Relaxed structures from a DFT study of the etch step (*N)2(*NH)SnF + HF(g) → (*N)2SnF2···*NH2 (HF adding across the Sn-N back bond (to *NH); Sn in place of the reacting Si atom) on β-Si3N4(0001) with 6.0 NH2 and 6.0 NH per nm²

They can include metastable forms, forms that only their symmetry keeps from distorting, and reference structures, such as a clean host or a free molecule. Many lattices were held, and may come from another functional. Learned potentials proposed many of the starting structures, and made any amorphous part.

A slab (2 F, 44 H, 68 N, 44 Si and 1 Sn atoms), relaxed in r2SCAN+rVV10 with the first 60 atoms held:
159
Lattice="13.1581 0 0 -6.5791 11.3953 0 0 0 25" pbc="T T F"
H 10.907 0.976 6
H 6.859 1.361 6
H 1.971 1.461 6
H 4.328 4.775 6
H 0.28 5.159 6
H 8.55 5.26 6
H -2.251 8.573 6
H 6.859 8.958 6
H 1.971 9.058 6
H 4.546 1.866 6.36
H -0.657 2.727 6.36
H 9.269 3.005 6.359
H -2.033 5.664 6.36
H 5.922 6.525 6.36
H 2.689 6.803 6.359
H 4.546 9.463 6.36
H -0.657 10.323 6.36
H -3.89 10.602 6.359
N 8.772 0 7.197
Si 10.487 0.212 7.197
Si 7.731 1.379 7.197
Si 1.52 2.207 7.197
N -0.203 2.392 7.197
N 4.609 2.426 7.197
N 8.752 2.779 7.197
N 2.193 3.798 7.197
Si 3.908 4.011 7.197
Si 1.152 5.177 7.197
Si 8.099 6.006 7.197
N -1.97 6.225 7.197
N 6.376 6.191 7.197
N 2.173 6.577 7.197
N -4.386 7.597 7.197
Si -2.672 7.809 7.197
Si 7.731 8.975 7.197
Si 1.52 9.804 7.197
N -0.203 9.989 7.197
N 4.609 10.023 7.197
N -4.406 10.375 7.197
N 4.386 0 8.649
N 10.985 1.02 8.649
N 1.97 1.372 8.649
N 6.783 1.406 8.649
Si 5.059 1.591 8.649
Si -1.152 2.42 8.649
Si 9.251 3.586 8.649
N -2.193 3.799 8.649
N 4.406 4.818 8.649
N 0.203 5.205 8.649
N 8.549 5.171 8.649
Si -1.52 5.389 8.649
Si 5.427 6.218 8.649
Si 2.672 7.384 8.649
N 4.386 7.597 8.649
N -2.173 8.617 8.649
N 1.97 8.969 8.649
N 6.782 9.003 8.649
Si 5.059 9.188 8.649
Si -1.152 10.017 8.649
Si -3.908 11.183 8.649
N 8.762 0.016 10.123
Si 10.484 0.209 10.103
Si 7.729 1.406 10.107
Si 1.5 2.208 10.082
N -0.225 2.401 10.114
N 4.612 2.416 10.097
N 8.754 2.805 10.101
Si 3.917 4.006 10.114
Si 1.157 5.195 10.121
Si 8.086 5.999 10.101
N -1.946 6.213 10.098
N 6.363 6.196 10.088
N 2.184 6.596 10.102
N 8.775 7.58 10.129
Si -2.664 7.793 10.1
Si 7.74 8.963 10.095
Si 1.512 9.818 10.094
N -0.211 9.982 10.088
N 4.616 10.021 10.09
N -4.358 10.323 10.062
N 2.193 3.799 10.168
N 1.995 1.271 11.408
Si 5.047 1.57 11.548
Si 5.426 6.234 11.55
Si 2.678 7.435 11.548
N 1.964 9.001 11.547
Si -1.142 9.983 11.549
Si -3.873 11.13 11.504
N 10.962 1.013 11.558
N 6.774 1.446 11.566
Si -1.177 2.404 11.588
Si 9.248 3.616 11.563
N 4.434 4.814 11.568
N 0.234 5.229 11.594
N 8.531 5.186 11.561
Si -1.494 5.392 11.568
N 4.397 7.621 11.636
N -2.17 8.601 11.551
N 6.807 9.039 11.553
Si 5.086 9.211 11.556
N -2.168 11.364 11.634
N -2.191 3.81 11.652
N 4.399 2.411 12.916
N 8.745 2.745 12.947
N -2.028 6.265 12.936
N 6.44 6.272 12.919
N -0.15 9.99 12.937
N 4.579 10.082 12.933
Si 10.463 0.243 13.036
Si 7.72 1.381 13.016
Si 8.128 6.05 13.011
N 2.171 6.62 12.954
Si -2.678 7.842 13.024
Si 7.72 9.008 13.033
Si 1.546 9.812 13.021
N -4.431 10.403 12.954
N -0.294 2.357 13.056
Si 3.967 4.09 13.072
Si 1.149 5.26 13.082
N 8.749 0.013 13.162
Sn 1.686 2.111 13.183
N -4.382 7.644 13.173
N 2.283 4.005 13.378
H 9.507 2.67 13.625
H -2.447 5.635 13.621
H 6.091 6.943 13.605
H -0.549 10.598 13.648
H -0.602 3.092 13.691
H 2.913 6.62 13.651
H 4.268 9.449 13.668
H -3.705 10.388 13.672
H 4.643 1.92 13.773
N 6.706 1.385 14.432
N 8.68 5.221 14.421
N -2.232 8.735 14.432
N 6.732 8.929 14.445
N 10.804 1.11 14.487
H 8.425 4.25 14.541
N 4.597 4.85 14.467
N 0.12 5.184 14.458
N 2.102 9.022 14.45
H 5.567 5.11 14.556
H -0.602 5.879 14.579
H -1.248 8.866 14.623
H 6.369 2.292 14.735
H 1.757 8.097 14.663
H 6.199 9.76 14.669
H 11.769 1.228 14.764
F 2.156 1.276 14.919
H 7.125 0.916 15.226
H 10.264 0.766 15.272
H 4.137 4.648 15.342
H 0.581 4.948 15.326
H 8.629 5.739 15.287
H -2.738 8.478 15.269
H 7.264 8.663 15.266
H 2.147 9.604 15.275
H 0.996 0.58 15.682
F 0.216 0.234 16.104

A slab (2 F, 44 H, 68 N, 44 Si and 1 Sn atoms), relaxed in r2SCAN+rVV10 with the first 60 atoms held:
159
Lattice="13.1581 0 0 -6.5791 11.3953 0 0 0 25" pbc="T T F"
H 10.907 0.976 6
H 6.859 1.361 6
H 1.971 1.461 6
H 4.328 4.775 6
H 0.28 5.159 6
H 8.55 5.26 6
H -2.251 8.573 6
H 6.859 8.958 6
H 1.971 9.058 6
H 4.546 1.866 6.36
H -0.657 2.727 6.36
H 9.269 3.005 6.359
H -2.033 5.664 6.36
H 5.922 6.525 6.36
H 2.689 6.803 6.359
H 4.546 9.463 6.36
H -0.657 10.323 6.36
H -3.89 10.602 6.359
N 8.772 0 7.197
Si 10.487 0.212 7.197
Si 7.731 1.379 7.197
Si 1.52 2.207 7.197
N -0.203 2.392 7.197
N 4.609 2.426 7.197
N 8.752 2.779 7.197
N 2.193 3.798 7.197
Si 3.908 4.011 7.197
Si 1.152 5.177 7.197
Si 8.099 6.006 7.197
N -1.97 6.225 7.197
N 6.376 6.191 7.197
N 2.173 6.577 7.197
N -4.386 7.597 7.197
Si -2.672 7.809 7.197
Si 7.731 8.975 7.197
Si 1.52 9.804 7.197
N -0.203 9.989 7.197
N 4.609 10.023 7.197
N -4.406 10.375 7.197
N 4.386 0 8.649
N 10.985 1.02 8.649
N 1.97 1.372 8.649
N 6.783 1.406 8.649
Si 5.059 1.591 8.649
Si -1.152 2.42 8.649
Si 9.251 3.586 8.649
N -2.193 3.799 8.649
N 4.406 4.818 8.649
N 0.203 5.205 8.649
N 8.549 5.171 8.649
Si -1.52 5.389 8.649
Si 5.427 6.218 8.649
Si 2.672 7.384 8.649
N 4.386 7.597 8.649
N -2.173 8.617 8.649
N 1.97 8.969 8.649
N 6.782 9.003 8.649
Si 5.059 9.188 8.649
Si -1.152 10.017 8.649
Si -3.908 11.183 8.649
N 8.762 0.017 10.124
Si 10.485 0.209 10.104
Si 7.729 1.406 10.108
Si 1.499 2.207 10.082
N -0.225 2.402 10.114
N 4.612 2.416 10.097
N 8.753 2.805 10.101
Si 3.917 4.007 10.114
Si 1.157 5.195 10.121
Si 8.086 5.999 10.101
N -1.947 6.213 10.098
N 6.364 6.196 10.088
N 2.184 6.596 10.102
N 8.775 7.58 10.129
Si -2.664 7.793 10.1
Si 7.74 8.963 10.095
Si 1.512 9.819 10.094
N -0.211 9.983 10.088
N 4.616 10.021 10.09
N -4.358 10.323 10.062
N 2.192 3.799 10.168
N 1.995 1.271 11.408
Si 5.047 1.57 11.548
Si 5.427 6.234 11.549
Si 2.678 7.436 11.547
N 1.965 9.002 11.546
Si -1.142 9.984 11.549
Si -3.873 11.129 11.505
N 10.964 1.012 11.558
N 6.773 1.446 11.566
Si -1.176 2.404 11.588
Si 9.248 3.616 11.562
N 4.434 4.814 11.568
N 0.234 5.23 11.595
N 8.532 5.186 11.561
Si -1.494 5.392 11.568
N 4.396 7.62 11.635
N -2.171 8.601 11.551
N 6.807 9.039 11.553
Si 5.086 9.21 11.556
N -2.168 11.364 11.634
N -2.191 3.81 11.652
N 4.399 2.412 12.915
N 8.745 2.745 12.946
N -2.029 6.265 12.936
N 6.439 6.272 12.919
N -0.15 9.988 12.937
N 4.576 10.08 12.934
Si 10.463 0.243 13.036
Si 7.719 1.381 13.016
Si 8.128 6.05 13.011
N 2.17 6.621 12.954
Si -2.678 7.842 13.023
Si 7.719 9.007 13.032
Si 1.547 9.812 13.02
N -4.43 10.401 12.954
N -0.294 2.359 13.056
Si 3.967 4.09 13.072
Si 1.149 5.261 13.083
N 8.749 0.013 13.161
Sn 1.686 2.113 13.181
N -4.383 7.643 13.174
N 2.283 4.007 13.379
H 9.508 2.669 13.624
H -2.45 5.634 13.62
H 6.091 6.944 13.605
H -0.548 10.597 13.648
H -0.603 3.094 13.692
H 2.913 6.62 13.65
H 4.255 9.446 13.663
H -3.705 10.388 13.672
H 4.633 1.917 13.773
N 6.707 1.385 14.431
N 8.679 5.22 14.42
N -2.232 8.735 14.432
N 6.728 8.927 14.441
N 2.106 9.023 14.449
N 10.803 1.112 14.486
H 8.425 4.249 14.537
N 4.597 4.852 14.467
N 0.119 5.185 14.458
H 5.567 5.11 14.556
H -0.605 5.88 14.573
H -1.248 8.866 14.619
H 6.18 9.752 14.65
H 6.361 2.29 14.73
H 1.762 8.098 14.661
H 11.767 1.222 14.769
F 2.153 1.275 14.916
H 7.13 0.923 15.227
H 10.256 0.774 15.269
H 4.14 4.642 15.342
H 0.584 4.964 15.328
H 8.63 5.736 15.287
H -2.733 8.47 15.27
H 7.259 8.68 15.269
H 2.15 9.606 15.274
H 0.99 0.585 15.674
F 0.204 0.243 16.09

A slab (2 F, 44 H, 68 N, 44 Si and 1 Sn atoms), relaxed in r2SCAN+rVV10 with the first 60 atoms held:
159
Lattice="13.1581 0 0 -6.5791 11.3953 0 0 0 25" pbc="T T F"
H 10.907 0.976 6
H 6.859 1.361 6
H 1.971 1.461 6
H 4.328 4.775 6
H 0.28 5.159 6
H 8.55 5.26 6
H -2.251 8.573 6
H 6.859 8.958 6
H 1.971 9.058 6
H 4.546 1.866 6.36
H -0.657 2.727 6.36
H 9.269 3.005 6.359
H -2.033 5.664 6.36
H 5.922 6.525 6.36
H 2.689 6.803 6.359
H 4.546 9.463 6.36
H -0.657 10.323 6.36
H -3.89 10.602 6.359
N 8.772 0 7.197
Si 10.487 0.212 7.197
Si 7.731 1.379 7.197
Si 1.52 2.207 7.197
N -0.203 2.392 7.197
N 4.609 2.426 7.197
N 8.752 2.779 7.197
N 2.193 3.798 7.197
Si 3.908 4.011 7.197
Si 1.152 5.177 7.197
Si 8.099 6.006 7.197
N -1.97 6.225 7.197
N 6.376 6.191 7.197
N 2.173 6.577 7.197
N -4.386 7.597 7.197
Si -2.672 7.809 7.197
Si 7.731 8.975 7.197
Si 1.52 9.804 7.197
N -0.203 9.989 7.197
N 4.609 10.023 7.197
N -4.406 10.375 7.197
N 4.386 0 8.649
N 10.985 1.02 8.649
N 1.97 1.372 8.649
N 6.783 1.406 8.649
Si 5.059 1.591 8.649
Si -1.152 2.42 8.649
Si 9.251 3.586 8.649
N -2.193 3.799 8.649
N 4.406 4.818 8.649
N 0.203 5.205 8.649
N 8.549 5.171 8.649
Si -1.52 5.389 8.649
Si 5.427 6.218 8.649
Si 2.672 7.384 8.649
N 4.386 7.597 8.649
N -2.173 8.617 8.649
N 1.97 8.969 8.649
N 6.782 9.003 8.649
Si 5.059 9.188 8.649
Si -1.152 10.017 8.649
Si -3.908 11.183 8.649
N 8.763 0.017 10.126
Si 10.486 0.209 10.105
Si 7.729 1.406 10.108
Si 1.5 2.208 10.081
N -0.225 2.402 10.112
N 4.613 2.416 10.098
N 8.753 2.806 10.101
Si 3.917 4.006 10.114
Si 1.157 5.195 10.121
Si 8.085 5.999 10.101
N -1.947 6.213 10.098
N 6.363 6.197 10.088
N 2.184 6.596 10.102
N 8.774 7.581 10.131
Si -2.664 7.793 10.1
Si 7.739 8.963 10.095
Si 1.513 9.819 10.094
N -0.21 9.982 10.088
N 4.616 10.021 10.09
N -4.357 10.322 10.062
N 2.193 3.799 10.167
N 1.998 1.269 11.405
Si 5.048 1.57 11.549
Si 2.675 7.433 11.549
N 1.966 9.002 11.547
Si -1.14 9.983 11.549
Si -3.869 11.129 11.502
N 10.968 1.011 11.56
N 6.775 1.445 11.568
Si -1.176 2.407 11.586
Si 9.248 3.617 11.562
N -2.192 3.811 11.649
N 4.434 4.813 11.568
N 0.234 5.231 11.593
N 8.531 5.187 11.562
Si -1.493 5.393 11.568
Si 5.425 6.232 11.55
N 4.394 7.619 11.637
N -2.171 8.602 11.551
N 6.805 9.042 11.554
Si 5.082 9.209 11.556
N -2.165 11.364 11.635
N 4.399 2.41 12.917
N 8.745 2.747 12.946
N -2.03 6.266 12.933
N 6.44 6.273 12.918
N -0.148 9.988 12.937
N 4.567 10.075 12.936
Si 10.467 0.246 13.039
Si 7.722 1.381 13.018
N -0.291 2.363 13.049
Si 8.128 6.052 13.012
N 2.163 6.62 12.956
Si -2.678 7.843 13.024
Si 7.721 9.011 13.03
Si 1.548 9.813 13.021
N -4.428 10.404 12.953
Si 3.963 4.089 13.072
Si 1.144 5.256 13.088
N 8.753 0.013 13.169
Sn 1.687 2.105 13.18
N -4.384 7.647 13.178
N 2.28 4.001 13.374
H 9.51 2.669 13.622
H -2.443 5.635 13.621
H 6.09 6.942 13.605
H 4.201 9.437 13.643
H -0.548 10.596 13.648
H -0.584 3.107 13.683
H 2.903 6.621 13.655
H -3.708 10.395 13.675
H 4.643 1.921 13.774
N 6.708 1.386 14.433
N 8.679 5.221 14.421
N -2.23 8.733 14.434
N 6.724 8.933 14.436
N 2.109 9.02 14.449
N 10.811 1.117 14.482
H 8.427 4.25 14.537
N 4.593 4.85 14.466
N 0.118 5.173 14.455
H 5.562 5.112 14.558
H -0.617 5.845 14.608
H -1.244 8.858 14.62
H 6.101 9.714 14.594
H 11.75 1.384 14.741
H 6.365 2.292 14.733
H 1.759 8.096 14.658
F 2.132 1.281 14.93
H 7.129 0.923 15.229
H 10.273 0.826 15.287
H 4.125 4.664 15.341
H 0.496 4.785 15.307
H 8.631 5.736 15.289
H -2.726 8.459 15.272
H 7.24 8.719 15.281
H 2.136 9.604 15.274
H 0.983 1.729 15.879
F 0.207 2.116 16.273
